Relaxed structures from a DFT study of AlH2(acac) adsorbed on Al/Ir-terminated IrAl(110)

They can include metastable forms and reference structures, such as a clean host or a free molecule. Learned potentials proposed many of the starting structures, and made any amorphous part.

A slab (Al33C5H9Ir32O2), relaxed in rev-vdW-DF2 with the first 32 atoms held:
81
Lattice="10.4141 0 0 -3.4714 9.8185 0 0 0 27.5" pbc="T T F"
Ir 0.868 1.227 6
Al 3.471 1.227 6
Ir 6.075 1.227 6
Al 8.678 1.227 6
Al 0 3.682 6
Ir 2.603 3.682 6
Al 5.207 3.682 6
Ir 7.81 3.682 6
Ir -0.868 6.136 6
Al 1.736 6.136 6
Ir 4.339 6.136 6
Al 6.943 6.136 6
Al -1.736 8.591 6
Ir 0.868 8.591 6
Al 3.471 8.591 6
Ir 6.075 8.591 6
Al 0 0 8.126
Ir 2.603 0 8.126
Al 5.207 0 8.126
Ir 7.81 0 8.126
Ir -0.868 2.455 8.126
Al 1.736 2.455 8.126
Ir 4.339 2.455 8.126
Al 6.943 2.455 8.126
Al -1.736 4.909 8.126
Ir 0.868 4.909 8.126
Al 3.471 4.909 8.126
Ir 6.075 4.909 8.126
Ir -2.603 7.364 8.126
Al 0 7.364 8.126
Ir 2.603 7.364 8.126
Al 5.207 7.364 8.126
Ir 0.868 1.228 10.198
Ir 6.078 1.226 10.196
Ir 2.558 3.71 10.235
Ir 7.814 3.68 10.196
Ir -0.827 6.102 10.23
Ir 4.296 6.168 10.229
Ir 0.909 8.565 10.223
Ir 6.074 8.591 10.197
Al 3.471 1.229 10.262
Al 8.681 1.227 10.26
Al -0.015 3.655 10.286
Al 5.206 3.684 10.275
Al 1.734 6.135 10.29
Al 6.941 6.135 10.26
Al -1.735 8.591 10.274
Al 3.492 8.616 10.279
Ir 2.619 0.015 12.276
Ir 7.844 0.035 12.283
Ir 4.339 2.434 12.276
Ir 9.524 2.411 12.287
Ir 6.098 4.917 12.275
Ir 7.799 7.344 12.272
Al 3.552 4.859 12.426
Al -0.069 7.414 12.403
Al 5.214 0.031 12.475
Al 1.74 2.41 12.506
Al 6.928 2.466 12.548
Ir 0.864 4.864 12.485
Al 8.653 4.891 12.491
Ir 2.649 7.385 12.455
Al 5.246 7.371 12.505
Al -3.444 9.799 12.546
H 2.726 7.89 14.014
H 0.516 4.588 14.077
Al 1.705 6.149 14.385
O 0.522 7.09 15.409
O 2.799 5.722 15.77
H -0.084 9.633 15.9
C 0.926 7.841 16.385
C 3.013 6.562 16.737
C 0.001 8.947 16.764
H 5.125 6.44 16.851
H -1.008 8.541 16.93
C 2.159 7.636 17.03
C 4.26 6.315 17.523
H 0.34 9.501 17.646
H 2.433 8.306 17.842
H 4.276 5.269 17.863
H 4.359 6.991 18.379

A slab (Al33C5H9Ir32O2), relaxed in rev-vdW-DF2 with the first 32 atoms held:
81
Lattice="10.4141 0 0 -3.4714 9.8185 0 0 0 27.5" pbc="T T F"
Ir 0.868 1.227 6
Al 3.471 1.227 6
Ir 6.075 1.227 6
Al 8.678 1.227 6
Al 0 3.682 6
Ir 2.603 3.682 6
Al 5.207 3.682 6
Ir 7.81 3.682 6
Ir -0.868 6.136 6
Al 1.736 6.136 6
Ir 4.339 6.136 6
Al 6.943 6.136 6
Al -1.736 8.591 6
Ir 0.868 8.591 6
Al 3.471 8.591 6
Ir 6.075 8.591 6
Al 0 0 8.126
Ir 2.603 0 8.126
Al 5.207 0 8.126
Ir 7.81 0 8.126
Ir -0.868 2.455 8.126
Al 1.736 2.455 8.126
Ir 4.339 2.455 8.126
Al 6.943 2.455 8.126
Al -1.736 4.909 8.126
Ir 0.868 4.909 8.126
Al 3.471 4.909 8.126
Ir 6.075 4.909 8.126
Ir -2.603 7.364 8.126
Al 0 7.364 8.126
Ir 2.603 7.364 8.126
Al 5.207 7.364 8.126
Ir 0.871 1.226 10.196
Ir 6.075 1.227 10.198
Ir 2.608 3.68 10.196
Ir 7.765 3.71 10.235
Ir 4.38 6.102 10.23
Ir -0.911 6.168 10.229
Ir 0.867 8.591 10.197
Ir 6.116 8.565 10.223
Al 3.474 1.227 10.26
Al 8.678 1.229 10.262
Al -0.001 3.684 10.276
Al 5.192 3.655 10.287
Al 1.733 6.135 10.26
Al 6.941 6.135 10.29
Al -1.716 8.616 10.279
Al 3.472 8.591 10.274
Ir 2.637 0.035 12.283
Ir 7.827 0.015 12.276
Ir 4.317 2.411 12.287
Ir 9.546 2.434 12.276
Ir 0.891 4.917 12.275
Ir 2.592 7.344 12.271
Al -1.655 4.859 12.427
Al 5.137 7.414 12.402
Al 0.007 0.031 12.473
Al 6.947 2.41 12.506
Al 1.722 2.466 12.548
Al 3.446 4.891 12.491
Ir 6.071 4.864 12.485
Ir -2.557 7.384 12.453
Al 0.039 7.371 12.505
Al 1.764 9.798 12.545
H -2.49 7.899 14.01
H 5.724 4.589 14.077
Al 6.908 6.153 14.384
O 5.713 7.099 15.39
O 7.995 5.747 15.78
H 5.1 9.648 15.825
C 6.111 7.871 16.353
C -2.211 6.607 16.732
C 5.183 8.982 16.704
H -0.099 6.497 16.851
H 4.173 8.579 16.873
C 7.343 7.682 17.003
C -0.965 6.382 17.524
H 5.517 9.556 17.575
H -2.8 8.368 17.803
H -0.943 5.343 17.886
H -0.869 7.076 18.366

A slab (Al33C5H9Ir32O2), relaxed in rev-vdW-DF2 with the first 32 atoms held:
81
Lattice="10.4141 0 0 -3.4714 9.8185 0 0 0 27.5" pbc="T T F"
Ir 0.868 1.227 6
Al 3.471 1.227 6
Ir 6.075 1.227 6
Al 8.678 1.227 6
Al 0 3.682 6
Ir 2.603 3.682 6
Al 5.207 3.682 6
Ir 7.81 3.682 6
Ir -0.868 6.136 6
Al 1.736 6.136 6
Ir 4.339 6.136 6
Al 6.943 6.136 6
Al -1.736 8.591 6
Ir 0.868 8.591 6
Al 3.471 8.591 6
Ir 6.075 8.591 6
Al 0 0 8.126
Ir 2.603 0 8.126
Al 5.207 0 8.126
Ir 7.81 0 8.126
Ir -0.868 2.455 8.126
Al 1.736 2.455 8.126
Ir 4.339 2.455 8.126
Al 6.943 2.455 8.126
Al -1.736 4.909 8.126
Ir 0.868 4.909 8.126
Al 3.471 4.909 8.126
Ir 6.075 4.909 8.126
Ir -2.603 7.364 8.126
Al 0 7.364 8.126
Ir 2.603 7.364 8.126
Al 5.207 7.364 8.126
Ir 0.914 1.2 10.231
Ir 6.074 1.227 10.198
Ir 2.607 3.68 10.197
Ir 7.81 3.682 10.197
Ir 4.341 6.134 10.196
Ir -0.912 6.166 10.228
Ir 0.827 8.625 10.233
Ir 6.115 8.56 10.225
Al 8.679 1.226 10.275
Al 3.491 1.252 10.286
Al 0.001 3.683 10.261
Al 5.208 3.68 10.261
Al 1.734 6.137 10.275
Al 6.925 6.109 10.28
Al -1.734 8.594 10.29
Al 3.471 8.591 10.262
Ir -0.856 2.472 12.273
Ir 4.371 2.492 12.287
Ir 0.865 4.887 12.276
Ir 6.051 4.868 12.283
Ir 2.622 7.373 12.275
Ir 4.328 9.801 12.276
Al 10.343 0.047 12.408
Al 0.073 7.306 12.419
Ir 2.637 0.025 12.485
Al 5.247 0.012 12.502
Al 6.968 2.437 12.547
Al 1.742 2.488 12.495
Al 3.454 4.921 12.548
Al 8.682 4.872 12.498
Al 5.178 7.349 12.482
Ir 7.797 7.32 12.456
H 7.435 7.018 14.028
H 2.829 0.412 14.08
Al -1.739 8.607 14.386
O -2.984 9.323 15.508
O -0.857 7.699 15.691
H 4.881 8.944 16.157
C 6.946 8.637 16.496
H -0.604 5.233 16.664
C -1.499 7.153 16.679
C 5.606 9.081 16.979
C 7.623 7.545 17.064
H 9.102 0.343 17.187
C -0.768 6.056 17.38
H 0.229 6.412 17.676
H 7.15 7.016 17.889
H 5.269 8.531 17.864
H -1.31 5.681 18.254

A slab (Al33C5H9Ir32O2), relaxed in rev-vdW-DF2 with the first 32 atoms held:
81
Lattice="10.4141 0 0 -3.4714 9.8185 0 0 0 27.5" pbc="T T F"
Ir 0.868 1.227 6
Al 3.471 1.227 6
Ir 6.075 1.227 6
Al 8.678 1.227 6
Al 0 3.682 6
Ir 2.603 3.682 6
Al 5.207 3.682 6
Ir 7.81 3.682 6
Ir -0.868 6.136 6
Al 1.736 6.136 6
Ir 4.339 6.136 6
Al 6.943 6.136 6
Al -1.736 8.591 6
Ir 0.868 8.591 6
Al 3.471 8.591 6
Ir 6.075 8.591 6
Al 0 0 8.126
Ir 2.603 0 8.126
Al 5.207 0 8.126
Ir 7.81 0 8.126
Ir -0.868 2.455 8.126
Al 1.736 2.455 8.126
Ir 4.339 2.455 8.126
Al 6.943 2.455 8.126
Al -1.736 4.909 8.126
Ir 0.868 4.909 8.126
Al 3.471 4.909 8.126
Ir 6.075 4.909 8.126
Ir -2.603 7.364 8.126
Al 0 7.364 8.126
Ir 2.603 7.364 8.126
Al 5.207 7.364 8.126
Ir 6.117 1.193 10.233
Ir 0.828 1.259 10.225
Ir 2.602 3.684 10.196
Ir 7.855 3.653 10.227
Ir -0.867 6.136 10.197
Ir 4.337 6.139 10.197
Ir 0.869 8.591 10.198
Ir 6.029 8.619 10.232
Al 3.472 1.227 10.262
Al 8.677 1.224 10.289
Al 0.018 3.709 10.279
Al 5.209 3.682 10.275
Al 1.736 6.138 10.261
Al 6.943 6.136 10.261
Al -1.736 8.592 10.275
Al 3.453 8.567 10.287
Ir 2.617 0.016 12.276
Ir 4.323 2.444 12.275
Ir 6.08 4.931 12.276
Ir 0.894 4.95 12.283
Ir 2.574 7.326 12.287
Ir 7.801 7.346 12.274
Al 6.872 2.511 12.417
Al -3.398 9.771 12.409
Ir -0.85 2.497 12.455
Al 1.766 2.468 12.484
Al -1.738 4.946 12.495
Al 3.491 4.896 12.548
Al 5.203 7.329 12.497
Al -0.023 7.381 12.547
Al 1.699 9.806 12.501
Ir 4.312 9.791 12.487
H -0.516 2.825 14.028
H 4.096 9.425 14.085
Al 8.684 1.216 14.386
O 9.92 0.544 15.545
O 7.764 2.135 15.658
H 2.044 1.002 16.228
C -0.034 1.267 16.519
H 7.474 4.634 16.533
C 8.386 2.726 16.632
C 1.305 0.861 17.036
C -0.735 2.366 17.044
C 7.633 3.839 17.282
H -2.171 9.603 17.263
H 6.633 3.483 17.573
H 1.609 1.436 17.918
H -0.278 2.928 17.857
H 8.154 4.253 18.151

A slab (Al33C5H9Ir32O2), relaxed in rev-vdW-DF2 with the first 32 atoms held:
81
Lattice="10.4141 0 0 -3.4714 9.8185 0 0 0 27.5" pbc="T T F"
Ir 0.868 1.227 6
Al 3.471 1.227 6
Ir 6.075 1.227 6
Al 8.678 1.227 6
Al 0 3.682 6
Ir 2.603 3.682 6
Al 5.207 3.682 6
Ir 7.81 3.682 6
Ir -0.868 6.136 6
Al 1.736 6.136 6
Ir 4.339 6.136 6
Al 6.943 6.136 6
Al -1.736 8.591 6
Ir 0.868 8.591 6
Al 3.471 8.591 6
Ir 6.075 8.591 6
Al 0 0 8.126
Ir 2.603 0 8.126
Al 5.207 0 8.126
Ir 7.81 0 8.126
Ir -0.868 2.455 8.126
Al 1.736 2.455 8.126
Ir 4.339 2.455 8.126
Al 6.943 2.455 8.126
Al -1.736 4.909 8.126
Ir 0.868 4.909 8.126
Al 3.471 4.909 8.126
Ir 6.075 4.909 8.126
Ir -2.603 7.364 8.126
Al 0 7.364 8.126
Ir 2.603 7.364 8.126
Al 5.207 7.364 8.126
Ir 0.867 1.228 10.197
Ir 6.077 1.226 10.196
Ir 2.558 3.71 10.233
Ir 7.813 3.68 10.197
Ir -0.826 6.102 10.231
Ir 4.297 6.168 10.227
Ir 0.911 8.563 10.226
Ir 6.074 8.592 10.197
Al 3.471 1.227 10.262
Al 8.68 1.228 10.261
Al -0.017 3.656 10.286
Al 5.206 3.683 10.275
Al 1.734 6.134 10.29
Al 6.942 6.136 10.261
Al -1.734 8.591 10.275
Al 3.491 8.617 10.28
Ir 2.614 0.018 12.276
Ir 7.84 0.038 12.284
Ir 4.334 2.435 12.275
Ir 9.52 2.414 12.287
Ir 6.093 4.921 12.275
Ir 7.797 7.349 12.273
Al 3.548 4.86 12.417
Al -0.07 7.416 12.409
Al 5.21 0.033 12.486
Al 1.736 2.415 12.501
Al 6.924 2.468 12.548
Ir 0.85 4.872 12.485
Al 8.647 4.894 12.496
Ir 2.635 7.394 12.459
Al 5.242 7.374 12.495
Al -3.448 9.802 12.547
H 2.839 7.807 14.035
H 0.573 4.545 14.081
Al 1.721 6.134 14.387
O 0.663 7.058 15.548
O 2.882 5.555 15.663
H 0.195 9.556 16.33
H 5.303 6.065 16.64
C 1.158 7.687 16.567
C 3.198 6.295 16.681
C 2.411 7.372 17.119
C 0.305 8.784 17.112
H -0.706 8.399 17.308
C 4.477 5.927 17.358
H 4.462 4.857 17.61
H 2.76 7.952 17.971
H 0.723 9.233 18.019
H 4.665 6.524 18.256
